Relaxed structures: P63/mmc CuScO2(10-10) on P-3m1 HfS2(0001)

2 cells of CuScO2(10-10) on 6 of HfS2(0001), with [1-210] along [1-100]; the film is strained by −2.1% and −4.3% in the plane and +3.0% along its normal. The learned potential PET-MAD placed the film on the substrate, for up to three pairs of terminations. DFT then relaxed up to 6 Å on each side of the interface, with the rest of the substrate held and the rest of the film rigid, and the same atoms of each slab alone.

The strained slab of P63/mmc CuScO2(10-10) alone (28 Cu, 56 O and 28 Sc atoms), relaxed in r2SCAN+rVV10:
112
Lattice="0 6.287 0 -10.8895 0 0 0 0 33.6" pbc="T T F"
O -10.884 0.505 7.284
O -3.595 0.505 7.286
Cu -1.794 0.507 7.322
O -10.884 3.648 7.284
O -3.595 3.648 7.286
Cu -1.794 3.647 7.323
Sc -10.159 2.076 8.272
Sc -4.321 2.076 8.274
Sc -10.161 5.22 8.272
Sc -4.319 5.22 8.274
O -9.012 0.504 9.17
O -5.469 0.504 9.171
O -9.012 3.648 9.17
O -5.469 3.649 9.171
Cu -7.24 0.503 9.307
Cu -7.24 3.65 9.307
O -3.563 2.077 10.169
Cu -1.796 2.077 10.2
O -0.028 2.076 10.168
O -3.563 5.22 10.17
Cu -1.796 5.218 10.204
O -0.028 5.22 10.168
Sc -9.904 0.504 11.084
Sc -4.577 0.504 11.085
Sc -9.904 3.648 11.084
Sc -4.578 3.648 11.085
Cu -7.24 2.076 12.016
Cu -7.24 5.219 12.015
O -9.002 2.076 12.068
O -5.479 2.076 12.069
O -9.002 5.22 12.068
O -5.479 5.22 12.069
O -3.568 0.504 12.967
Cu -1.795 0.514 12.973
O -0.023 0.503 12.967
O -3.568 3.648 12.967
O -0.023 3.646 12.967
Cu -1.795 3.657 12.973
Sc -9.961 2.078 13.938
Sc -4.516 2.075 13.939
Sc -9.961 5.221 13.938
Sc -4.516 5.218 13.939
O -9.013 0.507 14.909
Cu -7.24 0.516 14.902
O -5.467 0.501 14.91
O -5.467 3.644 14.91
O -9.013 3.651 14.909
Cu -7.24 3.659 14.902
O -3.568 2.076 15.834
Cu -1.795 2.086 15.839
O -0.023 2.075 15.834
O -3.568 5.22 15.834
Cu -1.795 5.229 15.839
O -0.023 5.218 15.834
Sc -9.961 0.506 16.804
Sc -4.516 0.503 16.806
Sc -9.961 3.65 16.804
Sc -4.516 3.647 16.806
O -9.013 2.079 17.776
Cu -7.24 2.087 17.768
O -5.467 2.072 17.777
O -9.013 5.222 17.776
Cu -7.24 5.231 17.768
O -5.467 5.216 17.777
O -3.568 0.504 18.7
Cu -1.795 0.514 18.706
O -0.023 0.503 18.7
O -3.568 3.648 18.7
O -0.023 3.646 18.7
Cu -1.795 3.657 18.706
Sc -9.961 2.078 19.671
Sc -4.516 2.075 19.672
Sc -9.961 5.221 19.671
Sc -4.516 5.218 19.672
O -9.013 0.507 20.642
Cu -7.24 0.516 20.634
O -5.467 0.501 20.643
O -5.467 3.644 20.643
O -9.013 3.651 20.642
Cu -7.24 3.659 20.634
O -3.56 2.073 21.535
O -0.03 2.079 21.535
O -3.56 5.216 21.535
O -0.03 5.222 21.535
Cu -1.795 2.077 21.558
Cu -1.795 5.221 21.558
Sc -10.015 0.507 22.519
Sc -4.461 0.502 22.521
Sc -4.461 3.645 22.521
Sc -10.015 3.651 22.519
O -9.011 2.078 23.435
Cu -7.239 2.077 23.416
O -5.468 2.073 23.436
O -9.011 5.222 23.435
Cu -7.239 5.221 23.416
O -5.468 5.216 23.436
Cu -1.795 0.507 24.308
Cu -1.795 3.651 24.308
O -3.568 0.501 24.431
O -0.022 0.506 24.43
O -3.568 3.645 24.431
O -0.022 3.65 24.43
Sc -9.77 2.079 25.33
Sc -4.705 2.075 25.332
Sc -9.77 5.222 25.33
Sc -4.705 5.218 25.332
O -9.043 0.506 26.316
Cu -7.238 0.506 26.317
O -5.432 0.502 26.321
Cu -7.238 3.65 26.317
O -5.432 3.646 26.321
O -9.043 3.65 26.316
